Crystal record: Ba4ZnCd3O4S4 (Cm)

This crystal was modelled from BaCdOS (P63mc; itself a constructed crystal) by replacing 25% of the Cd by Zn in an ordered pattern.

PBEsol: plane-wave DFT (Quantum ESPRESSO), gave the structure
G0W0@PBEsol: many-body GW (VASP), at the PBEsol geometry
SevenNet-0+D3(BJ): machine-learned potential, relaxed for itself

Computing times, on virtual CPUs of a shared Intel Xeon server
Method | k-points | One run
PBEsol (Quantum ESPRESSO) | 6×6×6 | 9.9 min on 16 CPUs
r2SCAN (VASP) | 6×6×6 | not given
G0W0@PBEsol (VASP) | 3×3×3 | not given
SevenNet-0+D3(BJ) | n/a | under 1 s on 1 CPU
One run is the wall time to compute the 16-atom cell from scratch, at fixed geometry with those k-points, plus any analysis of its bands, orbitals and charges, which differs between methods.

The G0W0@PBEsol gap is rough, as its basis and k-mesh aren't fully converged. The formation energy's elemental references include the S8 molecule.

data_Ba4ZnCd3O4S4
_symmetry_space_group_name_H-M 'Cm'
_symmetry_Int_Tables_number 8
_cell_length_a 25.419
_cell_length_b 4.151
_cell_length_c 7.188
_cell_angle_alpha 90
_cell_angle_beta 106.42
_cell_angle_gamma 90
loop_
_atom_site_label
_atom_site_fract_x
_atom_site_fract_y
_atom_site_fract_z
O1 0.038 0 0.0381
O2 0.5317 0 0.5313
O3 0.2812 0 0.2781
O4 0.7793 0 0.7821
S1 0.1515 0 0.4673
S2 0.648 0 0.997
S3 0.9053 0 0.5738
S4 0.4053 0 0.0701
Zn1 0.1153 0 0.1179
Cd1 0.6187 0 0.6186
Cd2 0.3684 0 0.3678
Cd3 0.8665 0 0.8671
Ba1 0.0014 0 0.3326
Ba2 0.5036 0 0.8389
Ba3 0.7493 0 0.4143
Ba4 0.2462 0 0.9147

Property | Method and value
Band gap (eV) | PBEsol gives 1.93, G0W0@PBEsol gives 3.03
Formation energy (eV/atom) | PBEsol gives −1.726, SevenNet-0+D3(BJ) gives −1.776
Volume per atom (Å³) | PBEsol gives 22.73, SevenNet-0+D3(BJ) gives 23.50
Bulk modulus (GPa) | SevenNet-0+D3(BJ) gives 56

In PBEsol the gap is direct in this ordered cell.

At 0 K, SevenNet-0+D3(BJ) finds no imaginary vibration in a supercell of 32 atoms.